Relaxed structures from a DFT study of CH2NHCHC adsorbed on Ni(111)

They can include metastable forms and reference structures, such as a clean host or a free molecule. Learned potentials proposed many of the starting structures, and made any amorphous part.

A slab (C3H4NNi64, net moment 38 μB), relaxed in rev-vdW-DF2 with the first 32 atoms held:
72
Lattice="9.8909 0 0 -4.9455 8.5658 0 0 0 22.5" pbc="T T F"
Ni 0 0 6
Ni 2.473 0 6
Ni 4.946 0 6
Ni 7.418 0 6
Ni -1.236 2.141 6
Ni 1.236 2.141 6
Ni 3.709 2.141 6
Ni 6.182 2.141 6
Ni -2.473 4.283 6
Ni 0 4.283 6
Ni 2.473 4.283 6
Ni 4.946 4.283 6
Ni -3.709 6.424 6
Ni -1.236 6.424 6
Ni 1.236 6.424 6
Ni 3.709 6.424 6
Ni 0 1.428 8.019
Ni 2.473 1.428 8.019
Ni 4.946 1.428 8.019
Ni 7.418 1.428 8.019
Ni -1.236 3.569 8.019
Ni 1.236 3.569 8.019
Ni 3.709 3.569 8.019
Ni 6.182 3.569 8.019
Ni -2.473 5.71 8.019
Ni 0 5.71 8.019
Ni 2.473 5.71 8.019
Ni 4.946 5.71 8.019
Ni -3.709 7.852 8.019
Ni -1.236 7.852 8.019
Ni 1.236 7.852 8.019
Ni 3.709 7.852 8.019
Ni 1.245 0.716 10.029
Ni 3.713 0.707 10.022
Ni 6.187 0.723 10.044
Ni 8.659 0.712 10.031
Ni 0.004 2.854 10.027
Ni 4.95 2.853 10.014
Ni 7.416 2.851 10.042
Ni -1.231 4.99 10.029
Ni 1.253 4.988 10.044
Ni 6.182 4.989 10.031
Ni -2.468 7.129 10.026
Ni 0.007 7.134 10.022
Ni 2.476 7.137 10.026
Ni 4.951 7.131 10.028
Ni 2.482 2.867 10.062
Ni 3.705 4.984 10.056
Ni 0.005 0 12.033
Ni 7.428 0.005 12.031
Ni -1.227 2.136 12.033
Ni 1.222 2.134 12.02
Ni 3.685 2.069 12.04
Ni -2.44 4.296 12.025
Ni 0.005 4.279 12.025
Ni -3.7 6.426 12.027
Ni -1.232 6.421 12.027
Ni 1.236 6.429 12.017
Ni 3.719 6.447 12.011
Ni -2.481 8.541 12.02
Ni 0.011 8.525 12.016
Ni 6.21 2.136 12.141
Ni 4.957 4.304 12.088
Ni 2.449 4.326 12.217
C 4.915 2.869 13.242
C 2.65 4.483 14.193
C 4.124 2.519 14.344
H 3.42 5.267 14.298
H 1.712 4.808 14.656
N 3.087 3.27 14.8
H 4.349 1.626 14.934
H 2.434 2.797 15.422

A slab (C3H4NNi64, net moment 37.5 μB), relaxed in rev-vdW-DF2 with the first 32 atoms held:
72
Lattice="9.8909 0 0 -4.9455 8.5658 0 0 0 22.5" pbc="T T F"
Ni 0 0 6
Ni 2.473 0 6
Ni 4.946 0 6
Ni 7.418 0 6
Ni -1.236 2.141 6
Ni 1.236 2.141 6
Ni 3.709 2.141 6
Ni 6.182 2.141 6
Ni -2.473 4.283 6
Ni 0 4.283 6
Ni 2.473 4.283 6
Ni 4.946 4.283 6
Ni -3.709 6.424 6
Ni -1.236 6.424 6
Ni 1.236 6.424 6
Ni 3.709 6.424 6
Ni 0 1.428 8.019
Ni 2.473 1.428 8.019
Ni 4.946 1.428 8.019
Ni 7.418 1.428 8.019
Ni -1.236 3.569 8.019
Ni 1.236 3.569 8.019
Ni 3.709 3.569 8.019
Ni 6.182 3.569 8.019
Ni -2.473 5.71 8.019
Ni 0 5.71 8.019
Ni 2.473 5.71 8.019
Ni 4.946 5.71 8.019
Ni -3.709 7.852 8.019
Ni -1.236 7.852 8.019
Ni 1.236 7.852 8.019
Ni 3.709 7.852 8.019
Ni 3.718 0.703 10.049
Ni 6.181 0.701 10.04
Ni 8.671 0.719 10.025
Ni 4.954 2.848 10.03
Ni 7.43 2.847 10.021
Ni 2.48 2.851 10.025
Ni -1.216 4.978 10.019
Ni 3.716 4.998 10.027
Ni 6.195 4.998 10.029
Ni -2.48 7.148 10.008
Ni 0.003 7.126 10.024
Ni 2.464 7.132 10.049
Ni 4.945 7.146 10.025
Ni 1.26 0.714 10.059
Ni 0.018 2.874 10.059
Ni 1.238 5.002 10.054
Ni 0.016 0.013 12.032
Ni 7.479 0.028 12.014
Ni -1.213 2.161 12.03
Ni 1.25 2.152 12.033
Ni 3.722 2.165 12.027
Ni 6.207 2.152 12.021
Ni 2.507 4.267 12.012
Ni 4.953 4.276 12.031
Ni 7.405 4.253 12.009
Ni -1.35 6.374 11.977
Ni 3.731 6.425 12.024
Ni 6.128 6.41 12.022
Ni 5.031 0.024 12.096
Ni 1.29 6.422 12.12
Ni 2.473 0.007 12.183
Ni 0.002 4.348 12.199
C -1.2 7.731 13.213
C 0.128 5.165 13.995
N 0.753 6.493 14.038
C -0.047 7.699 14.007
H -0.88 5.19 14.433
H 0.785 4.455 14.515
H 1.561 6.562 14.663
H 0.2 8.423 14.79

A slab (C3H4NNi64, net moment 37.7 μB), relaxed in rev-vdW-DF2 with the first 32 atoms held:
72
Lattice="9.8909 0 0 -4.9455 8.5658 0 0 0 22.5" pbc="T T F"
Ni 0 0 6
Ni 2.473 0 6
Ni 4.946 0 6
Ni 7.418 0 6
Ni -1.236 2.141 6
Ni 1.236 2.141 6
Ni 3.709 2.141 6
Ni 6.182 2.141 6
Ni -2.473 4.283 6
Ni 0 4.283 6
Ni 2.473 4.283 6
Ni 4.946 4.283 6
Ni -3.709 6.424 6
Ni -1.236 6.424 6
Ni 1.236 6.424 6
Ni 3.709 6.424 6
Ni 0 1.428 8.019
Ni 2.473 1.428 8.019
Ni 4.946 1.428 8.019
Ni 7.418 1.428 8.019
Ni -1.236 3.569 8.019
Ni 1.236 3.569 8.019
Ni 3.709 3.569 8.019
Ni 6.182 3.569 8.019
Ni -2.473 5.71 8.019
Ni 0 5.71 8.019
Ni 2.473 5.71 8.019
Ni 4.946 5.71 8.019
Ni -3.709 7.852 8.019
Ni -1.236 7.852 8.019
Ni 1.236 7.852 8.019
Ni 3.709 7.852 8.019
Ni 1.246 0.715 10.011
Ni 3.722 0.705 10.03
Ni 8.651 0.705 10.046
Ni 0.005 2.854 10.027
Ni 2.478 2.853 10.023
Ni 4.955 2.85 10.022
Ni 7.421 2.858 10.03
Ni -1.235 4.997 10.027
Ni 3.71 4.992 10.02
Ni -2.484 7.133 10.048
Ni 0.001 7.134 10.037
Ni 2.469 7.132 10.041
Ni 4.947 7.141 10.016
Ni 6.205 0.699 10.055
Ni 1.24 5.014 10.051
Ni 6.182 5.015 10.054
Ni 2.499 0.025 12.02
Ni 4.928 0.003 12.033
Ni 0.045 0.067 12.044
Ni 3.715 2.14 12.025
Ni 6.188 2.149 12.024
Ni -1.234 2.167 12.024
Ni 1.246 2.159 12.025
Ni 2.455 4.248 12.014
Ni 4.956 4.234 12.019
Ni -2.476 4.291 12.036
Ni -0.01 4.28 12.027
Ni 3.678 6.323 12.023
Ni -1.264 6.414 12.025
Ni 7.439 0.01 12.127
Ni 1.168 6.443 12.145
Ni -3.708 6.439 12.187
C 4.857 7.24 13.219
C 3.722 6.933 13.979
C 1.3 7.229 13.956
N 2.609 7.886 13.998
H 0.526 7.914 14.333
H 1.284 6.28 14.522
H 7.644 0.067 14.699
H 3.681 6.148 14.745

A slab (C3H4NNi64, net moment 37.6 μB), relaxed in rev-vdW-DF2 with the first 32 atoms held:
72
Lattice="9.8909 0 0 -4.9455 8.5658 0 0 0 22.5" pbc="T T F"
Ni 0 0 6
Ni 2.473 0 6
Ni 4.946 0 6
Ni 7.418 0 6
Ni -1.236 2.141 6
Ni 1.236 2.141 6
Ni 3.709 2.141 6
Ni 6.182 2.141 6
Ni -2.473 4.283 6
Ni 0 4.283 6
Ni 2.473 4.283 6
Ni 4.946 4.283 6
Ni -3.709 6.424 6
Ni -1.236 6.424 6
Ni 1.236 6.424 6
Ni 3.709 6.424 6
Ni 0 1.428 8.019
Ni 2.473 1.428 8.019
Ni 4.946 1.428 8.019
Ni 7.418 1.428 8.019
Ni -1.236 3.569 8.019
Ni 1.236 3.569 8.019
Ni 3.709 3.569 8.019
Ni 6.182 3.569 8.019
Ni -2.473 5.71 8.019
Ni 0 5.71 8.019
Ni 2.473 5.71 8.019
Ni 4.946 5.71 8.019
Ni -3.709 7.852 8.019
Ni -1.236 7.852 8.019
Ni 1.236 7.852 8.019
Ni 3.709 7.852 8.019
Ni 1.236 0.716 10.04
Ni 3.708 0.707 10.021
Ni 6.185 0.709 10.03
Ni 8.665 0.712 10.027
Ni 2.466 2.843 10.048
Ni 0.018 2.861 10.05
Ni 4.944 2.853 10.028
Ni 7.431 2.853 10.033
Ni 1.248 4.996 10.03
Ni 3.721 4.997 10.027
Ni 6.196 4.995 10.025
Ni -2.472 7.13 10.027
Ni 0.001 7.134 10.019
Ni 2.486 7.136 10.022
Ni -1.204 4.984 10.064
Ni 4.938 7.124 10.051
Ni 4.939 0.006 12.023
Ni 7.422 0.041 12.023
Ni 3.737 2.097 12.018
Ni 6.189 2.141 12.029
Ni 8.645 2.136 12.021
Ni 2.557 4.192 12.033
Ni -2.463 4.287 12.03
Ni 5.004 4.267 12.018
Ni -1.241 6.438 12.022
Ni 6.182 6.417 12.033
Ni 1.219 6.496 12.041
Ni 4.949 8.542 12.023
Ni -2.472 8.555 12.024
Ni 0.019 4.301 12.148
Ni 1.197 2.097 12.159
Ni 3.706 6.436 12.17
C 2.367 5.698 13.216
C 0.685 2.58 13.995
N 0.719 4.046 14.014
C 2.093 4.563 13.985
H -0.282 2.224 14.377
H 1.519 2.129 14.563
H 0.118 4.484 14.725
H 2.763 4.154 14.752

A slab (C3H4NNi64, net moment 37.9 μB), relaxed in rev-vdW-DF2 with the first 32 atoms held:
72
Lattice="9.8909 0 0 -4.9455 8.5658 0 0 0 22.5" pbc="T T F"
Ni 0 0 6
Ni 2.473 0 6
Ni 4.946 0 6
Ni 7.418 0 6
Ni -1.236 2.141 6
Ni 1.236 2.141 6
Ni 3.709 2.141 6
Ni 6.182 2.141 6
Ni -2.473 4.283 6
Ni 0 4.283 6
Ni 2.473 4.283 6
Ni 4.946 4.283 6
Ni -3.709 6.424 6
Ni -1.236 6.424 6
Ni 1.236 6.424 6
Ni 3.709 6.424 6
Ni 0 1.428 8.019
Ni 2.473 1.428 8.019
Ni 4.946 1.428 8.019
Ni 7.418 1.428 8.019
Ni -1.236 3.569 8.019
Ni 1.236 3.569 8.019
Ni 3.709 3.569 8.019
Ni 6.182 3.569 8.019
Ni -2.473 5.71 8.019
Ni 0 5.71 8.019
Ni 2.473 5.71 8.019
Ni 4.946 5.71 8.019
Ni -3.709 7.852 8.019
Ni -1.236 7.852 8.019
Ni 1.236 7.852 8.019
Ni 3.709 7.852 8.019
Ni 1.248 0.709 10.019
Ni 3.715 0.711 10.023
Ni 6.181 0.714 10.011
Ni 8.656 0.706 10.013
Ni 7.432 2.841 10.047
Ni 2.48 2.86 10.022
Ni 4.953 2.863 10.028
Ni -1.23 4.987 10.028
Ni 1.239 4.99 10.031
Ni 6.191 4.994 10.037
Ni 0.006 7.136 10.028
Ni 2.49 7.131 10.048
Ni 4.962 7.131 10.044
Ni -0.009 2.836 10.054
Ni 3.718 5.019 10.058
Ni -2.482 7.123 10.051
Ni 0.109 0.02 12.017
Ni 3.715 2.139 12.025
Ni 6.153 2.142 12.021
Ni 1.286 2.165 12.017
Ni -2.445 4.256 12.027
Ni 0.005 4.264 12.037
Ni 2.475 4.279 12.027
Ni 4.961 4.258 12.027
Ni -1.219 6.405 12.028
Ni 1.224 6.404 12.025
Ni -2.425 8.556 12.014
Ni -0.012 8.557 12.026
Ni 2.398 8.556 12.039
Ni 3.707 6.434 12.143
Ni 8.649 2.128 12.18
Ni 6.213 6.351 12.154
C 8.611 0.583 13.213
C 5.519 6.124 13.985
N 4.272 6.896 14.011
C 4.513 8.342 13.978
H 5.338 5.111 14.37
H -3.561 6.615 14.553
H 0.264 0.153 14.738
H 3.593 6.597 14.723
